Relaxed crystal structures

RhB (P-6m2), relaxed in r2SCAN:
{"group": "P-6m2", "cell": {"a": 2.969, "c": 2.718}, "sites": [["Rh", "1a", 0, 0, 0], ["B", "1d", "1/3", "2/3", 0.5]]}
